Relaxed crystal structures

NaSrSb (P4/nmm), relaxed in r2SCAN:
{"group": "P4/nmm", "origin": 2, "cell": {"a": 4.808, "c": 8.395}, "sites": [["Na", "2a", 0.75, 0.25, 0], ["Sr", "2c", 0.25, 0.25, 0.6529], ["Sb", "2c", 0.25, 0.25, 0.253]]}

NaSrBi (P4/nmm), relaxed in r2SCAN:
{"group": "P4/nmm", "origin": 2, "cell": {"a": 4.882, "c": 8.549}, "sites": [["Na", "2a", 0.75, 0.25, 0], ["Sr", "2c", 0.25, 0.25, 0.6525], ["Bi", "2c", 0.25, 0.25, 0.2534]]}

Na5Sr2Sb3 (I4/mmm), relaxed in r2SCAN:
{"group": "I4/mmm", "cell": {"a": 4.888, "c": 24.879}, "sites": [["Sb", "2a", 0, 0, 0], ["Na", "2b", 0, 0, 0.5], ["Na", "8g", 0, 0.5, 0.084], ["Sr", "4e", 0, 0, 0.1985], ["Sb", "4e", 0, 0, 0.3326]]}

Na5Ba2Sb3 (I4/mmm), relaxed in r2SCAN:
{"group": "I4/mmm", "cell": {"a": 5.076, "c": 24.598}, "sites": [["Sb", "2a", 0, 0, 0], ["Na", "2b", 0, 0, 0.5], ["Na", "8g", 0, 0.5, 0.0806], ["Ba", "4e", 0, 0, 0.1942], ["Sb", "4e", 0, 0, 0.3382]]}
